Relaxed structures: Cm InGa3N4(010) [wurtzite (11-20)] on Fd-3m Si(100)

1 cell of InGa3N4(010) on 4 of Si(100), with [001] along [001]; the film is strained by +1.8% and −4.3% in the plane and +1.4% along its normal. The learned potential PET-MAD placed the film on the substrate, for up to three pairs of terminations. DFT then relaxed up to 6 Å on each side of the interface, with the rest of the substrate held and the rest of the film rigid, and the same atoms of each slab alone.

The strained slab of Cm InGa3N4(010) [wurtzite (11-20)] alone (42 Ga, 14 In and 56 N atoms), relaxed in r2SCAN+rVV10:
112
Lattice="3.8403 3.8403 0 -7.6806 7.6806 0 0 0 35.84" pbc="T T F"
N 2.111 2.359 6.987
In 0.145 6.802 7.11
N 1.677 5.453 7.212
N -1.802 6.093 7.157
N -2.398 9.35 7.332
Ga -3.827 10.529 7.399
Ga 0.987 3.75 7.453
Ga -2.867 7.556 7.492
N -3.616 4.328 8.723
In -5.659 8.8 8.705
N 0.115 0.282 8.841
Ga -1.148 1.793 8.826
N -0.383 3.6 8.842
Ga -1.828 5.022 8.773
Ga -5.043 5.645 8.846
N -4.142 7.327 8.901
N 2.115 2.378 10.43
In 0.154 6.928 10.442
Ga 0.722 3.728 10.514
N 1.662 5.422 10.501
N -1.758 6.027 10.475
Ga -3.058 7.501 10.523
N -2.32 9.332 10.512
Ga -3.773 10.741 10.494
N 0.165 0.264 12.13
Ga -1.142 1.73 12.131
N -0.408 3.574 12.131
N -3.632 4.338 12.13
Ga -1.835 4.993 12.13
Ga -5.066 5.643 12.13
N -4.101 7.324 12.131
In -5.609 8.829 12.131
N 2.128 2.417 13.784
Ga 0.695 3.723 13.784
N 1.66 5.403 13.785
N -1.756 6.025 13.784
In 0.151 6.909 13.785
Ga -3.063 7.491 13.785
N -2.328 9.334 13.785
Ga -3.756 10.753 13.784
N 0.165 0.264 15.438
Ga -1.142 1.73 15.438
N -0.408 3.574 15.439
N -3.632 4.338 15.438
Ga -1.835 4.993 15.438
Ga -5.066 5.643 15.438
N -4.101 7.324 15.439
In -5.609 8.829 15.439
N 2.128 2.417 17.092
Ga 0.695 3.723 17.092
N 1.66 5.403 17.093
N -1.756 6.025 17.092
In 0.151 6.909 17.093
Ga -3.063 7.491 17.093
N -2.328 9.334 17.093
Ga -3.756 10.753 17.092
N 0.165 0.264 18.746
Ga -1.142 1.73 18.747
N -0.408 3.574 18.747
N -3.632 4.338 18.746
Ga -1.835 4.993 18.746
Ga -5.066 5.643 18.746
N -4.101 7.324 18.747
In -5.609 8.829 18.747
N 2.128 2.417 20.4
Ga 0.695 3.723 20.4
N 1.66 5.403 20.401
N -1.756 6.025 20.4
In 0.151 6.909 20.401
Ga -3.063 7.491 20.401
N -2.328 9.334 20.401
Ga -3.756 10.753 20.4
N 0.165 0.264 22.054
Ga -1.142 1.73 22.054
N -0.408 3.574 22.055
N -3.632 4.338 22.054
Ga -1.835 4.993 22.054
Ga -5.066 5.643 22.054
N -4.101 7.324 22.055
In -5.609 8.829 22.055
N 2.128 2.417 23.708
Ga 0.695 3.723 23.708
N 1.66 5.403 23.709
N -1.756 6.025 23.708
In 0.151 6.909 23.709
Ga -3.063 7.491 23.708
N -2.328 9.334 23.709
Ga -3.756 10.753 23.708
Ga -1.136 1.741 25.315
N -0.401 3.57 25.33
Ga -1.849 4.979 25.342
Ga -5.039 5.647 25.325
N -4.096 7.34 25.345
N 0.161 0.264 25.368
N -3.642 4.299 25.408
In -5.608 8.845 25.39
N 1.621 5.407 26.939
Ga 0.713 3.727 26.99
N -1.804 6.038 26.999
Ga -3.066 7.551 27.018
N -2.3 9.361 27.004
N 2.141 2.408 27.106
In 0.1 6.883 27.131
Ga -3.753 10.785 27.069
Ga -0.955 1.8 28.354
Ga -1.911 4.769 28.435
Ga -4.775 5.673 28.392
N -0.479 3.595 28.509
N -4.08 7.377 28.638
N 0.101 0.328 28.697
In -5.628 8.708 28.702
N -3.653 4.277 28.849
